Relaxed point defects in MgF2 (P42/mnm)

Each is one defect in a periodic cell, named by the atoms that it adds and removes. Nearby atoms may have rearranged, and its site needn't be the most stable one. Unless it was free, the lattice is the bulk crystal's, which may come from another functional.

Li in place of one Mg atom (F52LiMg25, charge +1), relaxed in r2SCAN:
78
Lattice="9.2435 0 -3.0463 0 4.6217 -9.139 4.6217 9.2435 0" pbc="T T T"
F 10.172 8.248 -10.668
F 8.384 10.072 -10.653
Mg 11.545 11.538 -10.655
F 10.161 12.965 -10.664
F 8.333 5.626 -10.582
Mg 6.925 6.968 -10.644
Mg 4.643 4.636 -9.151
F 6.023 10.68 -9.16
F 12.453 12.49 -9.151
Mg 9.231 4.67 -9.133
F 5.993 6.061 -9.127
F 10.68 6.057 -9.108
F 3.122 7.728 -9.139
F 7.829 7.872 -9.109
Mg 9.273 9.207 -9.112
Mg 4.611 9.254 -9.137
F 10.631 10.642 -9.133
F 7.913 12.426 -9.144
F 12.934 10.217 -7.669
F 5.537 3.767 -7.615
F 3.65 5.531 -7.639
F 8.328 5.556 -7.593
Mg 6.929 6.951 -7.604
F 5.495 8.33 -7.619
F 10.176 8.333 -7.579
F 3.677 10.102 -7.613
F 8.333 10.149 -7.622
Mg 6.957 11.572 -7.625
Mg 11.527 11.596 -7.625
F 0.944 3.708 -7.491
Mg 11.559 6.931 -7.541
Mg 2.431 7.035 -7.446
F 3.267 3.226 -6.103
F 7.832 3.239 -6.103
Mg 4.629 4.644 -6.087
Mg 9.23 4.62 -6.087
F 10.644 6.007 -6.056
F 5.994 6.072 -6.073
F 7.833 7.87 -6.084
Mg 4.654 9.28 -6.084
Mg 9.236 9.267 -6.086
F 6.036 10.663 -6.118
F 10.612 10.686 -6.101
F 3.278 7.88 -5.967
Mg 2.316 2.344 -4.616
Mg 6.921 2.336 -4.573
F 10.148 3.632 -4.559
F 0.914 3.738 -4.567
F 5.564 3.775 -4.553
F 8.318 5.518 -4.551
F 3.722 5.554 -4.56
Mg 6.944 6.97 -4.564
F 10.156 8.342 -4.581
F 8.322 10.163 -4.557
F 12.903 10.182 -4.614
Mg 11.532 6.919 -4.536
F 5.546 8.399 -4.522
F 1.394 1.445 -3.08
F 3.255 3.253 -3.115
Mg 9.258 4.579 -3.053
Mg 9.272 9.248 -3.057
Mg 4.519 9.38 -3.095
Li 8.681 0.072 -2.965
F 6.023 1.419 -3.038
F 7.834 3.228 -3.042
Mg 4.631 4.659 -3.043
F 10.621 5.979 -3.033
F 5.997 6.121 -2.984
F 3.266 7.844 -2.993
F 7.899 7.813 -3.028
F 12.424 7.761 -3.037
Mg 2.386 2.354 -1.655
F 5.703 8.412 -1.679
F 3.706 0.917 -1.54
F 5.512 3.732 -1.517
F 3.675 5.492 -1.513
Mg 7.087 6.844 -1.497
F 1.335 0.292 -0.424

Li in place of one Mg atom (F128LiMg63, charge -1), relaxed in r2SCAN:
192
Lattice="-9.2435 -9.2435 0 9.2435 -9.2435 0 0 -9.2435 12.1853" pbc="T T T"
Li 0.005 -18.478 0.001
F 1.419 -17.064 0
F -1.422 -15.228 0
Mg 0.002 -13.874 0
F -3.219 -12.461 0
F 1.398 -12.457 0
F -5.985 -10.668 0
F -1.398 -10.641 0
F 3.216 -10.641 0
Mg -4.633 -9.242 0
Mg 0 -9.243 0
Mg 4.634 -9.245 0
F -3.215 -7.846 0
F 1.398 -7.846 0
F 5.987 -7.819 0
F -6.012 -6.012 0
F -1.398 -6.03 0
F 3.219 -6.026 0
Mg -4.622 -4.622 0
Mg -0.002 -4.613 0.001
Mg 4.622 -4.622 0
F 1.423 -3.259 0
F -3.232 -3.233 0
F -1.42 -1.423 0
Mg -2.295 -16.19 1.516
Mg 2.281 -16.205 1.503
F -3.714 -14.772 1.529
F 0.913 -14.756 1.533
F -5.529 -12.959 1.529
F 3.707 -12.95 1.524
F -0.904 -12.939 1.525
Mg -2.31 -11.552 1.524
Mg 2.311 -11.552 1.525
Mg -6.947 -11.54 1.515
Mg 6.963 -11.525 1.503
F 0.908 -10.152 1.528
F 5.516 -10.156 1.533
F -3.697 -10.146 1.525
F -5.515 -8.331 1.533
F -0.908 -8.336 1.528
F 3.698 -8.34 1.525
Mg -2.31 -6.934 1.525
Mg 2.311 -6.934 1.524
F -3.707 -5.537 1.524
F 0.904 -5.547 1.525
F -0.913 -3.731 1.533
F -0.941 -17.543 1.58
F -8.3 -10.185 1.58
Mg 0 -18.487 2.975
F 3.223 -15.264 3.038
Mg -4.622 -13.866 3.046
Mg -0.001 -13.862 3.045
Mg 4.622 -13.865 3.037
F 6.021 -12.466 3.037
Mg -4.621 -9.245 3.045
Mg 4.621 -9.241 3.045
Mg 0.002 -4.624 3.046
F -3.253 -17.067 3.056
F 1.408 -17.078 3.065
F -1.419 -15.232 3.057
F -7.825 -12.497 3.057
F -3.219 -12.461 3.052
F 1.399 -12.457 3.054
F -5.989 -10.663 3.057
F 7.836 -10.652 3.065
F -1.399 -10.643 3.052
F 3.215 -10.641 3.054
Mg 0 -9.244 3.057
F -3.214 -7.845 3.053
F 1.399 -7.845 3.052
F -1.398 -6.03 3.054
F 3.219 -6.026 3.052
F 0.912 -19.398 4.561
F -0.911 -17.575 4.561
F 3.72 -17.573 4.573
Mg -2.307 -16.179 4.556
Mg 2.313 -16.174 4.558
F -3.713 -14.773 4.578
F 0.914 -14.766 4.573
F 5.533 -14.776 4.567
F -5.53 -12.957 4.578
F 3.711 -12.954 4.567
F 8.33 -12.964 4.574
F -0.907 -12.947 4.575
Mg -6.936 -11.551 4.556
Mg -2.309 -11.553 4.575
Mg 2.31 -11.553 4.576
Mg 6.931 -11.556 4.558
F -3.704 -10.15 4.575
F 0.91 -10.152 4.582
F 5.525 -10.156 4.573
F -0.909 -8.335 4.582
F 3.705 -8.336 4.575
Mg -2.309 -6.935 4.576
Mg 2.309 -6.935 4.575
F 0.908 -5.539 4.575
F -1.402 -19.889 6.088
Mg 0 -18.487 6.065
F -3.222 -17.085 6.088
F 1.403 -17.084 6.088
F 6.022 -17.086 6.098
F -6.022 -15.265 6.096
F -1.401 -15.265 6.088
F 3.222 -15.265 6.089
F 7.843 -15.266 6.098
Mg -4.622 -13.865 6.097
Mg 0 -13.865 6.093
Mg 4.622 -13.865 6.089
F -7.842 -12.464 6.088
F -3.222 -12.465 6.097
F 1.402 -12.465 6.098
F 6.022 -12.465 6.089
F -6.022 -10.644 6.088
F -1.402 -10.646 6.097
F 3.222 -10.645 6.098
Mg -4.622 -9.243 6.093
Mg 0 -9.243 6.12
Mg 4.622 -9.243 6.093
F 1.403 -7.841 6.097
Mg 0 -4.622 6.093
F -0.907 -22.191 7.61
Mg -2.309 -20.795 7.61
Mg 2.31 -20.796 7.609
F -3.704 -19.394 7.611
F 0.909 -19.395 7.603
F -5.524 -17.574 7.612
F -0.909 -17.578 7.603
F 3.705 -17.58 7.611
Mg -6.931 -16.174 7.628
Mg -2.31 -16.177 7.609
Mg 2.31 -16.177 7.61
Mg 6.936 -16.179 7.629
F -8.329 -14.766 7.612
F -3.711 -14.777 7.618
F 0.907 -14.783 7.611
F 5.53 -14.773 7.608
F -5.533 -12.954 7.618
F -0.913 -12.964 7.612
F 3.714 -12.958 7.608
Mg -2.312 -11.556 7.628
Mg 2.308 -11.551 7.629
F -3.72 -10.158 7.612
F 0.912 -10.155 7.625
F -0.911 -8.332 7.625
Mg -0.001 -23.107 9.14
F -3.218 -21.704 9.133
F 1.398 -21.7 9.132
F -1.399 -19.885 9.134
F 3.215 -19.885 9.132
Mg -4.621 -18.489 9.14
Mg 0 -18.486 9.129
Mg 4.621 -18.486 9.141
F -7.835 -17.077 9.12
F -3.215 -17.089 9.132
F 1.4 -17.088 9.133
F 5.99 -17.068 9.129
F -6.021 -15.264 9.148
F -1.398 -15.274 9.132
F 3.219 -15.269 9.134
F 7.825 -15.233 9.128
Mg -4.622 -13.865 9.148
Mg 0.002 -13.868 9.141
Mg 4.622 -13.865 9.139
F -3.223 -12.466 9.148
F 1.419 -12.498 9.129
F -1.407 -10.652 9.121
F 3.254 -10.664 9.129
Mg 0 -9.243 9.21
F 8.303 -17.543 10.606
F 0.944 -10.184 10.605
F 0.914 -24 10.652
F -0.904 -22.183 10.66
F 3.707 -22.193 10.661
Mg -2.31 -20.796 10.662
Mg 2.31 -20.796 10.661
F -3.697 -19.39 10.661
F 0.909 -19.394 10.657
F 5.515 -19.4 10.653
F -5.516 -17.574 10.653
F -0.908 -17.578 10.657
F 3.698 -17.584 10.661
Mg -6.963 -16.205 10.682
Mg -2.311 -16.178 10.661
Mg 2.311 -16.178 10.662
Mg 6.948 -16.19 10.67
F -3.707 -14.78 10.661
F 0.904 -14.791 10.661
F 5.53 -14.771 10.657
F -0.913 -12.974 10.653
F 3.715 -12.958 10.657
Mg -2.28 -11.525 10.683
Mg 2.296 -11.54 10.67
